Relaxed surfaces of NOTi2 (I41/amd)

Miller indices refer to the conventional cell with roughly a = 4.2 Å, c = 8.5 Å. A slab's termination, or an adsorbate's site, needn't be the most stable one. Unless it was free, the lattice is the bulk crystal's, which may come from another functional.

A (100) slab (8 N, 8 O and 16 Ti atoms), relaxed in r2SCAN:
32
Lattice="4.2454 0 0 0 8.5557 0 0 0 21.068" pbc="T T F"
N 0 0.002 7.199
N 2.123 2.137 7.199
O 0 4.323 7.22
O 2.123 6.372 7.22
Ti 2.123 0.128 7.467
Ti 0 2.011 7.467
Ti 2.123 4.138 7.471
Ti 0 6.556 7.471
Ti 0 4.39 9.346
Ti 2.123 6.305 9.346
Ti 2.123 2.263 9.384
Ti 0 8.432 9.384
O 2.123 0.016 9.528
O 0 2.123 9.528
N 2.123 4.286 9.526
N 0 6.409 9.526
N 0 0.008 11.542
N 2.123 2.131 11.542
O 0 4.294 11.54
O 2.123 6.401 11.54
Ti 2.123 0.112 11.722
Ti 0 2.027 11.722
Ti 2.123 4.154 11.684
Ti 0 6.541 11.684
Ti 2.123 2.278 13.597
Ti 0 4.405 13.601
Ti 2.123 6.289 13.601
Ti 0 8.416 13.597
O 2.123 0.045 13.848
O 0 2.094 13.848
N 2.123 4.279 13.87
N 0 6.415 13.87

A (100) slab with H added as an adsorbate (1 H, 16 N, 16 O and 32 Ti atoms), relaxed in r2SCAN with the first 32 atoms held:
65
Lattice="8.4907 0 0 0 8.5557 0 0 0 21.068" pbc="T T F"
N 0 0.002 5.949
N 4.245 0.002 5.949
N 2.123 2.137 5.949
N 6.368 2.137 5.949
O 0 4.323 5.97
O 4.245 4.323 5.97
O 2.123 6.372 5.97
O 6.368 6.372 5.97
Ti 2.123 0.128 6.217
Ti 6.368 0.128 6.217
Ti 0 2.011 6.217
Ti 4.245 2.011 6.217
Ti 2.123 4.138 6.221
Ti 6.368 4.138 6.221
Ti 0 6.556 6.221
Ti 4.245 6.556 6.221
Ti 2.123 2.263 8.134
Ti 6.368 2.263 8.134
Ti 0 4.39 8.096
Ti 4.245 4.39 8.096
Ti 2.123 6.305 8.096
Ti 6.368 6.305 8.096
Ti 0 8.432 8.134
Ti 4.245 8.432 8.134
O 2.123 0.016 8.278
O 6.368 0.016 8.278
O 0 2.123 8.278
O 4.245 2.123 8.278
N 2.123 4.286 8.276
N 6.368 4.286 8.276
N 0 6.409 8.276
N 4.245 6.409 8.276
N 0 0.015 10.284
N 4.245 0.015 10.291
N 2.121 2.133 10.291
N 6.37 2.133 10.292
O 0 4.272 10.301
O 4.245 4.291 10.276
O 2.12 6.41 10.297
O 6.371 6.41 10.297
Ti 2.111 4.16 10.415
Ti 6.379 4.16 10.416
Ti 0 6.547 10.436
Ti 4.245 6.537 10.43
Ti 2.124 0.118 10.475
Ti 6.367 0.118 10.475
Ti 0 2.029 10.458
Ti 4.245 2.038 10.477
Ti 4.246 4.415 12.334
Ti 0 8.409 12.349
Ti 4.246 8.426 12.348
Ti 2.125 2.297 12.351
Ti 6.366 2.298 12.351
Ti 2.125 6.292 12.358
Ti 6.365 6.292 12.359
O 0 2.118 12.524
O 2.12 0.046 12.585
O 6.371 0.046 12.586
O 4.245 2.105 12.603
N 2.126 4.291 12.562
N 6.365 4.291 12.564
Ti 0 4.427 12.646
N 0 6.419 12.62
N 4.245 6.426 12.608
H 0.001 4.242 14.379

A (100) slab with H added as an adsorbate (1 H, 16 N, 16 O and 32 Ti atoms), relaxed in r2SCAN with the first 32 atoms held:
65
Lattice="8.4907 0 0 0 8.5557 0 0 0 21.068" pbc="T T F"
N 0 0.002 5.949
N 4.245 0.002 5.949
N 2.123 2.137 5.949
N 6.368 2.137 5.949
O 0 4.323 5.97
O 4.245 4.323 5.97
O 2.123 6.372 5.97
O 6.368 6.372 5.97
Ti 2.123 0.128 6.217
Ti 6.368 0.128 6.217
Ti 0 2.011 6.217
Ti 4.245 2.011 6.217
Ti 2.123 4.138 6.221
Ti 6.368 4.138 6.221
Ti 0 6.556 6.221
Ti 4.245 6.556 6.221
Ti 2.123 2.263 8.134
Ti 6.368 2.263 8.134
Ti 0 4.39 8.096
Ti 4.245 4.39 8.096
Ti 2.123 6.305 8.096
Ti 6.368 6.305 8.096
Ti 0 8.432 8.134
Ti 4.245 8.432 8.134
O 2.123 0.016 8.278
O 6.368 0.016 8.278
O 0 2.123 8.278
O 4.245 2.123 8.278
N 2.123 4.286 8.276
N 6.368 4.286 8.276
N 0 6.409 8.276
N 4.245 6.409 8.276
N 4.239 0.006 10.283
N 6.374 2.133 10.283
O 4.225 4.284 10.28
O 8.47 4.258 10.296
O 2.143 6.436 10.296
O 6.389 6.411 10.28
Ti 2.12 0.131 10.403
Ti 0.003 2.008 10.403
N 2.129 2.144 10.354
Ti 2.116 4.166 10.44
Ti 6.335 4.167 10.413
Ti 0.007 6.529 10.44
Ti 4.279 6.527 10.413
N 8.485 8.551 10.354
Ti 6.361 0.107 10.489
Ti 4.253 2.032 10.489
Ti 6.308 2.297 12.331
Ti 0.003 4.444 12.347
Ti 4.227 4.382 12.342
Ti 2.12 6.25 12.347
Ti 6.386 6.313 12.342
Ti 4.306 8.397 12.331
O 8.364 2.275 12.39
O 2.249 8.419 12.39
Ti 2.005 2.213 12.466
Ti 0.117 8.481 12.466
O 6.407 0.068 12.611
O 4.206 2.071 12.611
N 2.102 4.225 12.633
N 6.355 4.302 12.583
N 4.258 6.392 12.583
N 0.021 6.47 12.633
H 1.061 1.069 13.923

A (100) slab (16 N, 16 O and 32 Ti atoms), relaxed in r2SCAN with the first 32 atoms held:
64
Lattice="8.4907 0 0 0 8.5557 0 0 0 21.068" pbc="T T F"
N 0 0.002 5.949
N 4.245 0.002 5.949
N 2.123 2.137 5.949
N 6.368 2.137 5.949
O 0 4.323 5.97
O 4.245 4.323 5.97
O 2.123 6.372 5.97
O 6.368 6.372 5.97
Ti 2.123 0.128 6.217
Ti 6.368 0.128 6.217
Ti 0 2.011 6.217
Ti 4.245 2.011 6.217
Ti 2.123 4.138 6.221
Ti 6.368 4.138 6.221
Ti 0 6.556 6.221
Ti 4.245 6.556 6.221
Ti 2.123 2.263 8.134
Ti 6.368 2.263 8.134
Ti 0 4.39 8.096
Ti 4.245 4.39 8.096
Ti 2.123 6.305 8.096
Ti 6.368 6.305 8.096
Ti 0 8.432 8.134
Ti 4.245 8.432 8.134
O 2.123 0.016 8.278
O 6.368 0.016 8.278
O 0 2.123 8.278
O 4.245 2.123 8.278
N 2.123 4.286 8.276
N 6.368 4.286 8.276
N 0 6.409 8.276
N 4.245 6.409 8.276
N 0 0.004 10.291
N 4.245 0.003 10.292
N 2.123 2.127 10.288
N 6.368 2.127 10.288
O 0 4.279 10.287
O 4.245 4.281 10.286
O 2.122 6.406 10.287
O 6.369 6.406 10.287
Ti 2.124 4.156 10.434
Ti 6.367 4.157 10.435
Ti 0 6.529 10.438
Ti 4.245 6.53 10.435
Ti 2.122 0.107 10.467
Ti 6.368 0.106 10.467
Ti 0 2.028 10.466
Ti 4.245 2.026 10.467
Ti 2.125 2.271 12.342
Ti 6.366 2.272 12.343
Ti 0 4.401 12.349
Ti 4.246 4.401 12.347
Ti 2.118 6.285 12.348
Ti 6.373 6.285 12.348
Ti 0 8.414 12.343
Ti 4.246 8.414 12.343
O 2.124 0.037 12.592
O 6.367 0.037 12.592
O 0 2.094 12.592
O 4.245 2.094 12.592
N 2.124 4.273 12.62
N 6.368 4.273 12.622
N 0 6.413 12.625
N 4.245 6.413 12.617

A (100) slab (16 N, 16 O and 32 Ti atoms), relaxed in HSE06+D4 with the first 32 atoms held:
64
Lattice="8.4907 0 0 0 8.5557 0 0 0 21.068" pbc="T T F"
N 0 0.002 5.949
N 4.245 0.002 5.949
N 2.123 2.137 5.949
N 6.368 2.137 5.949
O 0 4.323 5.97
O 4.245 4.323 5.97
O 2.123 6.372 5.97
O 6.368 6.372 5.97
Ti 2.123 0.128 6.217
Ti 6.368 0.128 6.217
Ti 0 2.011 6.217
Ti 4.245 2.011 6.217
Ti 2.123 4.138 6.221
Ti 6.368 4.138 6.221
Ti 0 6.556 6.221
Ti 4.245 6.556 6.221
Ti 2.123 2.263 8.134
Ti 6.368 2.263 8.134
Ti 0 4.39 8.096
Ti 4.245 4.39 8.096
Ti 2.123 6.305 8.096
Ti 6.368 6.305 8.096
Ti 0 8.432 8.134
Ti 4.245 8.432 8.134
O 2.123 0.016 8.278
O 6.368 0.016 8.278
O 0 2.123 8.278
O 4.245 2.123 8.278
N 2.123 4.286 8.276
N 6.368 4.286 8.276
N 0 6.409 8.276
N 4.245 6.409 8.276
N 0 0.018 10.255
N 4.245 0.018 10.255
N 2.123 2.121 10.255
N 6.368 2.121 10.255
O 0 4.281 10.254
O 4.245 4.281 10.254
O 2.123 6.413 10.254
O 6.368 6.413 10.254
Ti 2.123 0.133 10.438
Ti 6.368 0.133 10.438
Ti 0 2.006 10.438
Ti 4.245 2.006 10.438
Ti 2.123 4.125 10.4
Ti 6.368 4.125 10.4
Ti 0 6.57 10.4
Ti 4.245 6.57 10.4
Ti 2.123 2.301 12.292
Ti 6.368 2.301 12.292
Ti 0 4.432 12.288
Ti 4.245 4.432 12.288
Ti 2.123 6.262 12.288
Ti 6.368 6.262 12.288
Ti 0 8.394 12.292
Ti 4.245 8.394 12.292
O 2.123 0.041 12.532
O 6.368 0.041 12.532
O 0 2.097 12.532
O 4.245 2.097 12.532
N 2.123 4.285 12.559
N 6.368 4.285 12.559
N 0 6.41 12.559
N 4.245 6.41 12.559

A (100) slab with H added as an adsorbate (1 H, 16 N, 16 O and 32 Ti atoms), relaxed in HSE06+D4 with the first 32 atoms held:
65
Lattice="8.4907 0 0 0 8.5557 0 0 0 21.068" pbc="T T F"
N 0 0.002 5.949
N 4.245 0.002 5.949
N 2.123 2.137 5.949
N 6.368 2.137 5.949
O 0 4.323 5.97
O 4.245 4.323 5.97
O 2.123 6.372 5.97
O 6.368 6.372 5.97
Ti 2.123 0.128 6.217
Ti 6.368 0.128 6.217
Ti 0 2.011 6.217
Ti 4.245 2.011 6.217
Ti 2.123 4.138 6.221
Ti 6.368 4.138 6.221
Ti 0 6.556 6.221
Ti 4.245 6.556 6.221
Ti 2.123 2.263 8.134
Ti 6.368 2.263 8.134
Ti 0 4.39 8.096
Ti 4.245 4.39 8.096
Ti 2.123 6.305 8.096
Ti 6.368 6.305 8.096
Ti 0 8.432 8.134
Ti 4.245 8.432 8.134
O 2.123 0.016 8.278
O 6.368 0.016 8.278
O 0 2.123 8.278
O 4.245 2.123 8.278
N 2.123 4.286 8.276
N 6.368 4.286 8.276
N 0 6.409 8.276
N 4.245 6.409 8.276
N 0 0.025 10.249
O 4.245 4.284 10.248
N 4.245 0.026 10.253
N 2.123 2.126 10.255
N 6.368 2.126 10.255
O 0 4.251 10.28
O 2.12 6.415 10.267
O 6.371 6.415 10.267
Ti 2.125 0.144 10.442
Ti 6.366 0.143 10.442
Ti 0 2.014 10.429
Ti 4.245 2.014 10.438
Ti 2.119 4.128 10.381
Ti 6.372 4.128 10.382
Ti 0 6.583 10.41
Ti 4.245 6.576 10.391
Ti 2.123 2.321 12.299
Ti 6.368 2.321 12.299
Ti 4.246 4.447 12.279
Ti 2.114 6.266 12.3
Ti 6.377 6.266 12.3
Ti 0 8.393 12.297
Ti 4.246 8.401 12.296
O 2.121 0.048 12.522
O 6.37 0.048 12.522
O 0 2.121 12.463
O 4.245 2.111 12.532
N 2.124 4.296 12.502
N 6.367 4.296 12.504
N 4.245 6.422 12.539
Ti 0 4.455 12.567
N 0 6.418 12.571
H 0.001 4.231 14.291
